Relaxed crystal structures

ScIrIn5 (P4/mmm), relaxed in r2SCAN:
{"group": "P4/mmm", "cell": {"a": 4.589, "c": 7.289}, "sites": [["Sc", "1a", 0, 0, 0], ["Ir", "1b", 0, 0, 0.5], ["In", "1c", 0.5, 0.5, 0], ["In", "4i", 0, 0.5, 0.2945]]}

ScCoGa5 (P4/mmm), relaxed in r2SCAN:
{"group": "P4/mmm", "cell": {"a": 4.101, "c": 6.562}, "sites": [["Sc", "1a", 0, 0, 0], ["Co", "1b", 0, 0, 0.5], ["Ga", "1c", 0.5, 0.5, 0], ["Ga", "4i", 0, 0.5, 0.3042]]}

ScIrAl5 (P4/mmm), relaxed in r2SCAN:
{"group": "P4/mmm", "cell": {"a": 4.214, "c": 6.706}, "sites": [["Sc", "1a", 0, 0, 0], ["Ir", "1b", 0, 0, 0.5], ["Al", "1c", 0.5, 0.5, 0], ["Al", "4i", 0, 0.5, 0.2978]]}

ScPt5Si (P4/mmm), relaxed in r2SCAN:
{"group": "P4/mmm", "cell": {"a": 3.948, "c": 7.026}, "sites": [["Sc", "1a", 0, 0, 0], ["Pt", "1c", 0.5, 0.5, 0], ["Pt", "4i", 0, 0.5, 0.2919], ["Si", "1d", 0.5, 0.5, 0.5]]}

ScPt3 (Amm2), no spin, relaxed in r2SCAN:
{"group": "Amm2", "cell": {"a": 7.949, "b": 11.342, "c": 11.279}, "sites": [["Sc", "2a", 0, 0, 0], ["Sc", "2a", 0, 0, 0.274], ["Sc", "2b", 0.5, 0, 0.0133], ["Sc", "2b", 0.5, 0, 0.5081], ["Sc", "4d", 0, 0.2367, 0.7596], ["Sc", "4e", 0.5, 0.2489, 0.2585], ["Pt", "2a", 0, 0, 0.507], ["Pt", "2a", 0, 0, 0.7595], ["Pt", "2b", 0.5, 0, 0.2595], ["Pt", "2b", 0.5, 0, 0.7589], ["Pt", "4d", 0, 0.25, 0.0101], ["Pt", "4e", 0.5, 0.2492, 0.011], ["Pt", "8f", 0.2413, 0.1246, 0.136], ["Pt", "8f", 0.2466, 0.1277, 0.3843], ["Pt", "8f", 0.2514, 0.1248, 0.6329], ["Pt", "8f", 0.2538, 0.1244, 0.8857]]}

ScPd5Sb (P4/mmm), relaxed in r2SCAN:
{"group": "P4/mmm", "cell": {"a": 4.053, "c": 7.303}, "sites": [["Sc", "1a", 0, 0, 0], ["Pd", "1c", 0.5, 0.5, 0], ["Pd", "4i", 0, 0.5, 0.2654], ["Sb", "1d", 0.5, 0.5, 0.5]]}

ScPt5Ge (P4/mmm), relaxed in r2SCAN:
{"group": "P4/mmm", "cell": {"a": 3.975, "c": 7.137}, "sites": [["Sc", "1a", 0, 0, 0], ["Pt", "1c", 0.5, 0.5, 0], ["Pt", "4i", 0, 0.5, 0.2825], ["Ge", "1d", 0.5, 0.5, 0.5]]}

ScRhAl5 (P4/mmm), relaxed in r2SCAN:
{"group": "P4/mmm", "cell": {"a": 4.194, "c": 6.712}, "sites": [["Sc", "1a", 0, 0, 0], ["Rh", "1b", 0, 0, 0.5], ["Al", "1c", 0.5, 0.5, 0], ["Al", "4i", 0, 0.5, 0.2973]]}

ScPd5Sn (P4/mmm), relaxed in r2SCAN:
{"group": "P4/mmm", "cell": {"a": 4.021, "c": 7.408}, "sites": [["Sc", "1a", 0, 0, 0], ["Pd", "1c", 0.5, 0.5, 0], ["Pd", "4i", 0, 0.5, 0.2642], ["Sn", "1d", 0.5, 0.5, 0.5]]}

ScPtAl5 (P4/mmm), relaxed in r2SCAN:
{"group": "P4/mmm", "cell": {"a": 4.228, "c": 6.721}, "sites": [["Sc", "1a", 0, 0, 0], ["Pt", "1b", 0, 0, 0.5], ["Al", "1c", 0.5, 0.5, 0], ["Al", "4i", 0, 0.5, 0.2912]]}

ScCuGa5 (P4/mmm), relaxed in r2SCAN:
{"group": "P4/mmm", "cell": {"a": 4.219, "c": 6.547}, "sites": [["Sc", "1a", 0, 0, 0], ["Cu", "1b", 0, 0, 0.5], ["Ga", "1c", 0.5, 0.5, 0], ["Ga", "4i", 0, 0.5, 0.2956]]}

ScAgAl5 (P4/mmm), relaxed in r2SCAN:
{"group": "P4/mmm", "cell": {"a": 4.282, "c": 6.801}, "sites": [["Sc", "1a", 0, 0, 0], ["Ag", "1b", 0, 0, 0.5], ["Al", "1c", 0.5, 0.5, 0], ["Al", "4i", 0, 0.5, 0.2816]]}
